Relaxed point defects in CdSiAs2 (I-42d)

Each is one defect in a periodic cell, named by the atoms that it adds and removes. Nearby atoms may have rearranged, and its site needn't be the most stable one. Unless it was free, the lattice is the bulk crystal's, which may come from another functional.

One interstitial As atom (As25Cd12Si12, charge -4, atomic moments summing to 0.4 μB), loosely relaxed in r2SCAN:
49
Lattice="-8.8786 2.9595 -5.4671 -2.9595 8.8786 5.4671 2.9595 8.8786 -5.4671" pbc="T T T"
Cd -5.762 9.855 -8.905
Si -2.781 11.657 -8.141
As -7.345 13.104 -6.963
As -4.363 10.536 -6.8
Cd -8.029 8.975 -6.364
As -8.179 6.43 -5.686
Cd -2.839 8.735 -5.543
Si -5.85 11.915 -5.546
Si -0.028 11.766 -5.373
Si -5.96 5.801 -5.334
As 0.786 7.77 -4.649
As -7.11 10.367 -4.276
As -7.213 16.45 -4.261
As -4.626 7.348 -4.101
As -4.781 13.46 -4.129
As -1.392 10.403 -3.987
As -7.012 4.293 -3.842
Cd -8.975 6.084 -2.964
Cd -8.97 11.797 -2.971
Si -5.873 8.906 -2.854
As -9.943 16.369 -2.939
Si -6.087 14.982 -2.787
Si -0.072 8.848 -2.726
Cd -3.109 11.981 -2.714
Si -0.11 14.791 -2.737
Cd -2.906 5.94 -2.633
Cd -3.233 17.571 -2.617
As -7.342 7.64 -1.523
As -7.59 13.594 -1.516
As -1.666 1.575 -1.409
As -10.343 10.124 -1.442
As -4.504 10.141 -1.376
As -4.375 4.123 -1.326
As -1.478 13.509 -1.318
As -4.496 15.742 -1.303
As -1.373 7.561 -1.229
Cd -5.904 5.903 -0.063
Si -8.769 8.89 -0.144
Cd 0.03 11.754 -0.056
Cd -11.665 12.015 -0.083
Cd -5.984 12.007 -0.147
Si -3.045 8.821 -0.012
Si -2.307 14.297 0.782
As -1.846 4.658 1.209
As -7.506 10.319 1.264
As -1.868 10.369 1.313
As -4.321 7.425 1.426
As -4.288 13.23 1.464
Si -2.966 11.869 2.926

One interstitial Si atom (As24Cd12Si13, charge +4), loosely relaxed in r2SCAN:
49
Lattice="-8.8786 2.9595 -5.4671 -2.9595 8.8786 5.4671 2.9595 8.8786 -5.4671" pbc="T T T"
Cd -5.9 8.947 -8.161
Si -2.961 11.844 -8.191
As -7.355 7.188 -6.838
As -4.434 10.647 -6.811
As -7.374 13.117 -6.825
Si -5.93 5.949 -5.453
Cd -8.858 8.854 -5.466
Cd -2.936 8.963 -5.487
Si -5.912 11.871 -5.475
Cd -8.813 2.999 -5.406
Cd -8.621 14.806 -5.326
As -4.668 7.482 -4.171
As -7.115 4.468 -4.073
As -7.172 10.39 -4.149
As -1.214 10.371 -4.081
As -4.699 13.374 -4.103
As 1.29 7.493 -4.026
As -7.08 16.387 -4.014
Cd -2.966 11.874 -2.956
Si -5.952 8.91 -2.833
Cd -8.8 5.934 -2.698
Cd -3.148 6.01 -2.673
Si 0.002 8.926 -2.692
Si -5.864 14.861 -2.709
Cd -8.77 11.792 -2.65
As -4.394 4.159 -1.377
As -1.444 7.573 -1.404
As -7.311 7.694 -1.354
As -10.403 10.115 -1.36
As -7.417 13.648 -1.404
As -1.483 1.666 -1.319
As -4.415 16.111 -1.335
As -4.477 10.098 -1.192
As -1.424 13.59 -1.177
Si -2.9 11.828 -0.208
Cd -5.9 5.858 -0.061
Si -2.93 2.952 0.011
Si -2.986 8.662 0.001
Si -8.84 8.908 -0.034
Si -2.925 14.993 0.046
Cd -6.175 11.903 0.058
As -1.829 10.343 1.331
As -4.085 13.263 1.29
As -1.648 4.385 1.362
As -4.244 7.284 1.411
As -7.66 10.327 1.433
Si -2.866 5.858 2.66
Cd -5.88 8.886 2.718
Si -2.966 11.823 2.896

One interstitial Si atom (As24Cd12Si13, charge +3, atomic moments summing to 0.5 μB), relaxed in r2SCAN:
49
Lattice="-8.8786 2.9595 -5.4671 -2.9595 8.8786 5.4671 2.9595 8.8786 -5.4671" pbc="T T T"
Cd -5.904 8.935 -8.182
Si -2.956 11.842 -8.188
As -7.336 7.195 -6.807
As -4.428 10.621 -6.82
As -7.385 13.092 -6.833
Cd -8.858 8.864 -5.452
Cd -2.944 8.927 -5.478
Si -5.908 11.856 -5.486
Cd -8.821 2.995 -5.416
Si -5.912 5.934 -5.439
Cd -8.689 14.812 -5.396
As -7.123 4.462 -4.067
As -4.674 7.465 -4.129
As 1.283 7.461 -4.066
As -7.158 10.383 -4.13
As -1.208 10.356 -4.103
As -4.705 13.368 -4.122
As -7.115 16.356 -4.043
Cd -2.956 11.871 -2.957
Si -5.98 8.877 -2.789
Cd -8.846 5.923 -2.719
Cd -3.118 5.99 -2.65
Si 0.007 8.9 -2.721
Si -5.881 14.848 -2.726
Cd -8.74 11.801 -2.622
As -1.438 7.584 -1.395
As -7.372 7.651 -1.358
As -10.364 10.145 -1.353
As -7.371 13.627 -1.361
As -4.421 16.098 -1.358
As -1.486 1.689 -1.31
As -4.425 4.176 -1.348
As -4.411 10.113 -1.328
As -1.463 13.57 -1.308
Si -2.946 11.84 -0.106
Si -2.941 2.968 0.015
Cd -5.903 5.906 -0.024
Si -2.963 8.732 -0.02
Si -8.853 8.899 -0.025
Cd -6.06 11.854 0.042
Si -2.921 14.942 -0.002
As -1.676 4.419 1.369
As -4.218 7.348 1.4
As -7.649 10.34 1.412
As -1.778 10.337 1.401
As -4.126 13.346 1.403
Si -2.871 5.92 2.685
Cd -5.887 8.902 2.726
Si -2.952 11.842 2.911

As in place of one Cd atom (As25Cd11Si12, charge +3), relaxed in r2SCAN:
48
Lattice="-8.8786 2.9595 -5.4671 -2.9595 8.8786 5.4671 2.9595 8.8786 -5.4671" pbc="T T T"
Cd -5.852 8.848 -8.174
Si -2.986 11.749 -8.164
Cd -5.999 14.831 -8.164
As -7.419 7.175 -6.846
As -4.454 10.548 -6.767
As -7.389 13.092 -6.805
Si -5.943 5.903 -5.562
Si -5.938 11.83 -5.457
Cd -8.868 14.821 -5.476
Cd -2.98 14.79 -5.479
Cd -3.003 8.792 -5.41
Si -0.039 11.829 -5.393
Si -5.92 17.778 -5.398
As -7.248 4.408 -4.105
As -4.797 7.312 -4.05
As 1.323 7.41 -4.112
As -1.277 10.331 -4.091
As -7.191 10.358 -4.096
As -4.679 13.314 -4.117
As -7.156 16.269 -4.097
Cd -8.844 11.927 -2.779
Si -5.909 14.792 -2.751
Si -0.07 14.822 -2.771
Cd -2.973 17.683 -2.767
Cd -2.971 5.952 -2.733
Si -5.962 8.895 -2.731
Si 0.031 8.943 -2.739
Cd -2.996 11.834 -2.746
As -4.403 4.166 -1.397
As -1.441 7.628 -1.419
As -7.47 7.686 -1.371
As -4.454 10.123 -1.374
As -10.371 10.211 -1.364
As -7.367 13.546 -1.362
As -1.47 13.534 -1.407
As -4.454 16.039 -1.353
As -1.461 1.652 -1.35
Si -2.932 8.896 -0.076
Si -2.929 14.785 -0.086
Cd -0.004 5.936 -0.005
Cd -5.852 11.882 0.018
As -4.195 7.422 1.289
As -1.705 10.359 1.314
As -1.725 4.476 1.365
As -7.6 10.388 1.38
As -4.148 13.38 1.415
Si -2.893 11.821 2.694
As -2.958 8.875 5.464

Cd in place of one As atom (As23Cd13Si12, charge +1), relaxed in r2SCAN:
48
Lattice="-8.8786 2.9595 -5.4671 -2.9595 8.8786 5.4671 2.9595 8.8786 -5.4671" pbc="T T T"
Cd -5.819 9.001 -8.323
Si -3.038 11.62 -7.958
Cd -6.14 14.915 -8.008
As -7.426 7.365 -7.053
As -7.357 12.971 -6.812
As -4.424 10.369 -6.586
Si -6.034 6.107 -5.695
Cd -2.897 14.735 -5.451
Cd -8.838 14.767 -5.474
Si -5.895 11.762 -5.401
Si 0.02 11.835 -5.42
Cd -2.838 8.713 -5.287
Cd -6.94 4.397 -4.118
As -4.757 7.336 -4.1
As 1.207 7.4 -4.127
As -4.662 13.302 -4.098
As -7.133 16.269 -4.13
As -7.204 10.358 -4.048
As -1.212 10.373 -4.039
Cd -3.014 5.861 -2.753
Si -5.924 8.868 -2.754
Si -5.89 14.811 -2.76
Si -0.015 8.851 -2.735
Cd -2.979 11.836 -2.692
Cd -8.876 11.92 -2.739
As -1.442 1.804 -1.382
As -7.348 7.597 -1.356
As -1.54 7.631 -1.411
As -10.283 10.148 -1.351
As -1.426 13.544 -1.379
As -7.427 13.655 -1.4
As -4.383 16.048 -1.398
As -4.432 4.104 -1.35
As -4.498 10.137 -1.34
Cd -0.185 17.658 -0.193
Cd 0.018 5.981 -0.06
Si -8.839 8.859 0.012
Si -2.98 8.897 -0.029
Cd -6.016 11.883 -0.017
Si -2.941 14.772 -0.05
As -1.69 4.496 1.324
As -1.732 10.375 1.337
As -4.236 13.33 1.295
As -4.181 7.406 1.362
As -7.658 10.365 1.416
Si -2.93 5.956 2.744
Cd -5.867 8.908 2.721
Si -2.958 11.908 2.652

Cd in place of one As atom (As23Cd13Si12, charge -1), relaxed in r2SCAN:
48
Lattice="-8.8786 2.9595 -5.4671 -2.9595 8.8786 5.4671 2.9595 8.8786 -5.4671" pbc="T T T"
Cd -5.828 8.978 -8.354
Cd -6.106 14.426 -8.417
Si -2.892 11.69 -8.052
As -7.359 7.303 -7.022
As -4.388 10.443 -6.725
As -7.45 12.961 -6.712
Si -5.865 6.052 -5.699
Cd -8.832 8.865 -5.485
Cd -2.823 8.845 -5.353
Si -5.882 11.75 -5.444
Cd -8.883 14.802 -5.439
Cd 2.794 9.203 -5.195
As -4.604 13.282 -4.167
As -7.1 16.259 -4.165
Cd -6.831 4.445 -4.126
As -4.626 7.388 -4.145
As 1.196 7.403 -4.148
As -7.154 10.331 -4.052
As -1.147 10.367 -4.027
Si -5.906 8.794 -2.775
Si -5.837 14.78 -2.837
Cd -3.02 5.821 -2.744
Si -0.018 8.792 -2.687
Cd -8.905 11.825 -2.689
Cd -2.961 11.801 -2.722
As -7.467 7.487 -1.561
As -7.345 13.62 -1.49
As -1.498 1.777 -1.446
As -1.536 7.567 -1.372
As -4.48 10.085 -1.361
As -1.464 13.552 -1.384
As -4.407 16.049 -1.414
As -4.388 4.095 -1.283
As -10.419 10.222 -1.207
Cd -5.896 5.926 -0.099
Si -8.848 8.829 -0.094
Si -2.967 14.791 -0.051
Si -2.971 8.866 -0.019
Cd -5.987 11.855 -0.042
Si -2.871 2.988 0.064
As -4.188 7.371 1.336
As -7.624 10.285 1.31
As -4.22 13.308 1.296
As -1.648 4.481 1.444
As -1.732 10.347 1.357
Cd -5.88 8.869 2.671
Si -2.954 11.882 2.678
Si -2.928 5.971 2.776

Cd in place of one As atom (As23Cd13Si12, charge -3), relaxed in r2SCAN:
48
Lattice="-8.8786 2.9595 -5.4671 -2.9595 8.8786 5.4671 2.9595 8.8786 -5.4671" pbc="T T T"
Cd -6.027 12.024 -10.658
Cd -5.897 14.501 -8.446
Cd -5.82 8.968 -8.331
Si -2.914 11.683 -8.158
As -7.388 7.314 -6.999
As -7.418 13.011 -6.783
As -4.394 10.48 -6.742
Si -5.931 6.051 -5.635
Si -5.909 11.779 -5.465
Cd -8.85 14.808 -5.461
Cd -8.877 8.848 -5.424
Cd -2.851 8.862 -5.361
Cd -6.881 4.368 -4.207
As -4.597 13.293 -4.178
As -7.078 16.298 -4.187
As -4.645 7.423 -4.143
As 1.16 7.367 -4.123
As -7.171 10.372 -4.039
As -1.158 10.36 -4.045
Cd -3.05 5.818 -2.751
Si -5.918 8.83 -2.755
Si -5.812 14.817 -2.846
Si -0.024 8.801 -2.684
Cd -2.952 11.817 -2.719
Cd -8.902 11.887 -2.616
As -7.504 7.585 -1.521
As -7.343 13.702 -1.471
As -1.447 1.715 -1.423
As -1.547 7.571 -1.369
As -1.466 13.561 -1.372
As -4.384 16.057 -1.397
As -4.431 4.073 -1.329
As -4.483 10.117 -1.345
As -10.447 10.274 -1.209
Cd -5.933 5.922 -0.2
Si -8.823 8.953 -0.062
Si -2.882 2.957 -0.001
Si -2.979 8.869 -0.012
Cd -6.099 11.833 -0.022
Si -2.996 14.757 -0.019
As -4.154 7.295 1.284
As -1.726 10.358 1.349
As -4.258 13.259 1.303
As -1.691 4.401 1.437
As -7.54 10.197 1.455
Si -2.878 5.918 2.743
Cd -5.745 8.772 2.711
Si -2.969 11.863 2.69

Cd in place of one As atom (As23Cd13Si12, charge -2, atomic moments summing to 0.4 μB), relaxed in r2SCAN:
48
Lattice="-8.8786 2.9595 -5.4671 -2.9595 8.8786 5.4671 2.9595 8.8786 -5.4671" pbc="T T T"
Cd -6.012 12.106 -10.67
Cd -5.83 8.982 -8.358
Cd -6.042 14.462 -8.416
Si -2.91 11.699 -8.116
As -7.365 7.309 -7.02
As -4.388 10.461 -6.744
As -7.446 12.977 -6.733
Si -5.895 6.056 -5.663
Cd -8.842 8.855 -5.463
Si -5.891 11.759 -5.456
Cd -2.826 8.865 -5.365
Cd -8.872 14.805 -5.439
As -4.618 7.414 -4.154
As 1.185 7.402 -4.157
As -4.601 13.283 -4.172
As -7.088 16.273 -4.172
Cd -6.874 4.463 -4.119
As -7.158 10.347 -4.045
As -1.144 10.368 -4.037
Si -5.91 8.801 -2.768
Si -5.832 14.785 -2.837
Cd -3.041 5.818 -2.747
Si -0.018 8.793 -2.69
Cd -8.909 11.841 -2.657
Cd -2.956 11.8 -2.724
As -7.484 7.522 -1.544
As -7.354 13.651 -1.475
As -1.47 1.745 -1.431
As -1.538 7.563 -1.374
As -4.481 10.095 -1.355
As -1.467 13.551 -1.377
As -4.401 16.045 -1.408
As -4.411 4.082 -1.303
As -10.432 10.222 -1.214
Cd -5.91 5.922 -0.141
Si -8.827 8.876 -0.08
Si -2.87 2.98 0.033
Si -2.972 8.865 -0.018
Cd -6.032 11.842 -0.03
Si -2.98 14.777 -0.036
As -4.176 7.342 1.317
As -4.237 13.287 1.301
As -1.667 4.456 1.44
As -7.588 10.246 1.38
As -1.733 10.349 1.358
Cd -5.829 8.832 2.691
Si -2.965 11.874 2.688
Si -2.915 5.946 2.762

Cd in place of one Si atom (As24Cd13Si11, charge -2), relaxed in r2SCAN:
48
Lattice="-8.8786 2.9595 -5.4671 -2.9595 8.8786 5.4671 2.9595 8.8786 -5.4671" pbc="T T T"
Cd -5.943 11.835 -10.868
Cd -5.896 8.852 -8.306
As -4.359 10.528 -7.068
As -7.541 13.179 -6.982
As -7.39 7.178 -6.848
Si -5.912 5.917 -5.492
Cd -3.064 8.934 -5.524
Cd -5.926 11.831 -5.497
Si -0.055 11.85 -5.494
Cd -8.875 14.763 -5.469
Si -5.892 17.697 -5.479
Cd -8.864 8.875 -5.428
Cd -2.933 14.73 -5.339
As -1.36 10.397 -4.165
As -7.12 4.426 -4.118
As -4.703 7.405 -4.107
As 1.172 7.441 -4.056
As -7.107 16.215 -4.115
As -7.241 10.232 -3.95
As -4.588 13.361 -3.916
Si -5.851 2.876 -2.837
Cd -8.924 5.918 -2.799
Si -0.104 8.98 -2.78
Cd -2.973 5.946 -2.732
Si -5.998 8.789 -2.686
Cd -8.882 11.798 -2.675
Si -5.821 14.838 -2.695
Si 0.002 14.794 -2.701
Cd -2.971 17.766 -2.727
Cd -2.919 11.877 -2.622
As -4.46 4.199 -1.413
As -1.467 7.639 -1.364
As -4.424 10.048 -1.386
As -7.379 13.595 -1.398
As -1.488 1.725 -1.346
As -7.394 7.497 -1.307
As -10.37 10.098 -1.295
As -1.448 13.595 -1.272
As -4.445 16.114 -1.276
Cd -5.843 11.866 -0.109
Si -2.954 8.858 0.006
Si -2.965 14.844 0.014
As -7.536 10.348 1.237
As -1.778 4.465 1.325
As -4.179 7.403 1.408
As -1.723 10.344 1.398
As -4.195 13.329 1.367
Si -2.964 11.839 2.738

Cd in place of one Si atom (As24Cd13Si11, charge -1, atomic moments summing to 0.6 μB), relaxed in r2SCAN:
48
Lattice="-8.8786 2.9595 -5.4671 -2.9595 8.8786 5.4671 2.9595 8.8786 -5.4671" pbc="T T T"
Cd -5.936 11.843 -10.883
Cd -5.931 8.813 -8.323
As -4.388 10.53 -7.114
As -7.52 13.18 -7.03
As -7.399 7.176 -6.839
Si -5.905 5.926 -5.494
Cd -3.08 8.958 -5.52
Cd -5.907 11.833 -5.463
Si -0.047 11.845 -5.495
Cd -8.869 14.744 -5.45
Si -5.889 17.703 -5.474
Cd -8.873 8.868 -5.425
Cd -2.916 14.749 -5.355
As -1.354 10.406 -4.151
As -7.111 4.428 -4.133
As -4.7 7.418 -4.11
As 1.187 7.433 -4.075
As -7.097 16.203 -4.117
As -7.259 10.242 -3.955
As -4.589 13.405 -3.928
Si -5.843 2.892 -2.848
Cd -8.881 5.934 -2.826
Si -0.107 8.936 -2.787
Cd -2.983 5.945 -2.736
Si -5.991 8.804 -2.689
Cd -8.89 11.796 -2.66
Si -5.836 14.845 -2.656
Si 0.001 14.787 -2.693
Cd -2.96 17.763 -2.727
Cd -2.938 11.865 -2.629
As -4.461 4.2 -1.405
As -1.475 7.629 -1.359
As -4.428 10.054 -1.38
As -7.381 13.585 -1.383
As -1.485 1.722 -1.349
As -7.389 7.51 -1.313
As -10.374 10.088 -1.288
As -1.467 13.579 -1.282
As -4.439 16.129 -1.266
Cd -5.845 11.863 -0.091
Si -2.948 8.862 0.012
Si -2.976 14.834 0.026
As -7.533 10.34 1.25
As -1.778 4.458 1.334
As -4.174 7.402 1.407
As -1.718 10.34 1.407
As -4.202 13.327 1.379
Si -2.964 11.839 2.741

Si in place of one Cd atom (As24Cd11Si13, charge +2), relaxed in r2SCAN:
48
Lattice="-8.8786 2.9595 -5.4671 -2.9595 8.8786 5.4671 2.9595 8.8786 -5.4671" pbc="T T T"
Cd -5.884 8.885 -8.183
Si -3.001 11.757 -8.182
Cd -5.973 14.822 -8.196
As -7.41 7.17 -6.851
As -4.447 10.551 -6.762
As -7.383 13.1 -6.808
Si -5.968 5.883 -5.534
Si -5.935 11.835 -5.455
Cd -8.857 14.83 -5.472
Cd -3.005 8.791 -5.395
Si -0.012 11.803 -5.424
Si -5.952 17.805 -5.417
As -7.304 4.336 -4.158
As 1.379 7.495 -4.172
As -4.788 7.312 -4.053
As -1.264 10.337 -4.09
As -7.187 10.356 -4.093
As -4.687 13.327 -4.111
As -7.163 16.29 -4.082
Cd -8.862 11.891 -2.755
Cd -2.97 5.922 -2.74
Si -5.965 8.88 -2.729
Si 0.045 8.937 -2.745
Cd -2.997 11.839 -2.748
Si -5.913 14.799 -2.737
Cd -2.964 17.71 -2.75
As -4.419 4.162 -1.397
As -1.438 7.622 -1.433
As -7.481 7.68 -1.371
As -4.449 10.113 -1.379
As -7.382 13.546 -1.357
As -1.47 13.541 -1.408
As -1.381 1.593 -1.305
As -10.461 10.273 -1.309
As -4.44 16.04 -1.342
Si -2.926 8.883 -0.074
Si -2.903 14.8 -0.059
Si -0.004 0.004 -0.001
Cd -5.94 5.918 -0.026
Cd -0.003 5.932 -0.009
Cd -5.852 11.877 0.016
As -4.204 7.423 1.291
As -1.689 10.352 1.31
As -1.731 4.476 1.363
As -7.611 10.384 1.377
As -4.134 13.361 1.409
Si -3.026 5.962 2.702
Si -2.889 11.802 2.705

As in place of one Si atom (As49Cd24Si23, charge +1), relaxed in r2SCAN:
96
Lattice="-8.8786 -8.8786 -5.4671 -8.8786 8.8786 5.4671 -5.9191 5.9191 -10.9342" pbc="T T T"
As -13.072 -1.483 -15.062
Cd -14.749 0.037 -13.709
As -13.283 -4.262 -12.373
As -19.243 1.725 -12.303
As -13.312 1.734 -12.299
Cd -11.823 0.023 -10.958
Si -14.798 2.961 -10.932
Si -8.883 2.954 -10.95
Cd -11.842 5.905 -10.935
As -10.106 -4.441 -9.572
As -16.041 1.475 -9.575
As -10.116 1.486 -9.567
As -19.48 4.431 -9.564
As -13.565 4.437 -9.563
As -7.648 4.443 -9.593
As -16.037 7.399 -9.571
As -10.126 7.405 -9.563
As -13.501 -1.453 -9.497
Cd -11.799 -3.008 -8.153
Si -14.82 0.022 -8.177
Si -8.882 -0.003 -8.206
Cd -5.966 2.92 -8.247
Cd -17.75 2.96 -8.195
Cd -11.837 2.966 -8.203
Si -20.695 5.945 -8.223
Si -14.798 5.923 -8.2
Si -8.899 5.896 -8.223
Cd -17.755 8.881 -8.205
Cd -11.851 8.884 -8.195
As -7.43 7.219 -6.908
As -10.357 -7.155 -6.837
As -16.27 -1.233 -6.807
As -10.355 -1.236 -6.83
As -13.31 1.242 -6.841
As -7.4 1.225 -6.837
As -16.276 4.683 -6.836
As -10.352 4.678 -6.824
As -19.238 7.163 -6.835
As -13.316 7.155 -6.839
As -16.273 10.595 -6.833
Cd -8.875 -2.962 -5.468
Si -11.842 -0.005 -5.466
Si -5.918 -0.008 -5.467
Cd -8.895 2.927 -5.487
Cd -14.802 2.964 -5.466
Si -17.755 5.921 -5.472
Si -11.845 5.915 -5.469
As -5.919 5.915 -5.47
Cd -14.798 8.871 -5.471
Si -11.844 11.842 -5.472
Cd -20.687 2.938 -5.445
Cd -8.909 8.893 -5.445
As -10.604 -4.438 -4.099
As -13.076 -1.482 -4.099
As -7.16 -1.479 -4.1
As -16.517 1.48 -4.101
As -10.607 1.471 -4.096
As -4.68 1.479 -4.107
As -13.076 4.435 -4.101
As -16.522 7.397 -4.102
As -10.618 7.401 -4.101
As -13.076 10.357 -4.108
As -7.222 4.411 -4.028
Si -11.838 -2.959 -2.729
Si -5.912 -2.955 -2.739
Cd -14.797 0.001 -2.732
Cd -8.884 -0.011 -2.73
Cd -2.956 -0.002 -2.733
Si -5.895 2.938 -2.711
Si -17.749 2.957 -2.732
Si -11.838 2.958 -2.733
Cd -14.797 5.92 -2.736
Cd -8.921 5.971 -2.681
Si -11.844 8.886 -2.727
As -10.362 -1.727 -1.364
As -4.438 -1.718 -1.376
As -13.315 1.721 -1.367
As -7.403 1.717 -1.368
As -16.279 4.205 -1.376
As -10.359 4.192 -1.369
As -13.316 7.639 -1.367
As -10.349 10.114 -1.377
As -4.443 4.191 -1.346
Cd -11.837 0.001 -0.001
Si -14.795 2.969 -0.015
Si -8.878 2.96 0.001
Si -2.951 2.95 0.006
Cd -11.841 5.915 -0.001
Cd -5.922 5.915 0.022
Si -8.885 8.882 0.012
As -13.562 4.435 1.365
As -7.651 4.439 1.368
As -10.123 7.395 1.363
Si -8.883 5.921 2.735
As -7.398 7.155 4.091
Cd -8.876 8.875 5.445
